Computed properties of RbNa2CuS2 (I4/mmm)

This crystal was built from CsNa2CuS2 (I4mm; itself a constructed crystal) by replacing Cs by Rb.

Our DFT code relaxed the cell in HSE06, with our DFT code's soft PAW datasets, plane waves to 420 eV, Gaussian smearing of 0.02 eV. That geometry also served for v2-sregTM (VASP). A copy was also relaxed with r2SCAN (our DFT code) and the machine-learned potential MACE-MPA-0.

Computing times, on virtual CPUs of a shared AMD EPYC server
Method | k-points | One run
HSE06 (our DFT code) | 5×5×5 | 63 s on 2 CPUs
r2SCAN (our DFT code) | 5×5×5 | 25 s on 1 CPU
v2-sregTM (VASP) | 5×5×5 | not given
mBJ (VASP) | 5×5×5 | not given
DD-r2SCANH (VASP) | 3×3×3 | not given
HSE06+BSE (VASP) | 7×7×7 | not given
MACE-MPA-0 | n/a | under 1 s on 1 CPU
One run is the wall time to compute the 6-atom cell from scratch, at fixed geometry with those k-points, plus any analysis of its bands, orbitals and charges, which differs between methods. One run of DD-r2SCANH (VASP) leaves out the run for its permittivity. The time of a method with +BSE in its name includes its semilocal bands and screening, but not the run whose gap it borrows.

The formation energy's elemental references include the S8 molecule. v2-sregTM is a simplified and regularised form of Tao and Mo's meta-GGA. v2-sregTM typically makes a semiconductor's gap 0.9 eV too narrow.

data_RbNa2CuS2
_symmetry_space_group_name_H-M 'I4/mmm'
_symmetry_Int_Tables_number 139
_cell_length_a 4.876
_cell_length_b 4.876
_cell_length_c 13.843
_cell_angle_alpha 90
_cell_angle_beta 90
_cell_angle_gamma 90
loop_
_atom_site_label
_atom_site_fract_x
_atom_site_fract_y
_atom_site_fract_z
Na1 0 0.5 0.25
S1 0 0 0.3471
Cu1 0 0 0.5
Rb1 0 0 0

Na has 4 S at 2.78 Å.

At 0 K, HSE06 finds no imaginary vibration at the zone centre, though PBEsol in our DFT code finds it unstable against strain.

Property | HSE06 | r2SCAN | MACE-MPA-0 | v2-sregTM
Band gap (eV) | 3.02 | 2.35 | n/a | 1.95
Formation energy (eV/atom) | −1.007 | −1.063 | −0.909 | n/a
Volume per atom (Å³) | 27.42 | 26.97 | 27.68 | n/a
Harmonic-mean electron mass (m_e) | n/a | 0.391 | n/a | 0.392
Highest TO phonon at Γ (cm⁻¹) | 420 | 428 | 413 | n/a

In HSE06 the gap is indirect. The hybrid DD-r2SCANH in the program VASP disagrees on the band gap, giving 4.33 eV. mBJ in the program VASP disagrees on the harmonic-mean electron mass, giving 0.533 m_e. Excitons were added by the Bethe-Salpeter equation (HSE06+BSE, in VASP), on r2SCAN bands moved rigidly to the gap of HSE06. In tests, such excitons' binding energies lay 10 to 90% above those of published calculations. The ions are held still. In a polar crystal their screening weakens the real binding, at times severalfold if it is well under 1 eV. In HSE06+BSE, the lowest direct exciton's binding energy is 0.85 eV. The binding energy counts from the smallest direct gap, and that exciton is dark or weak.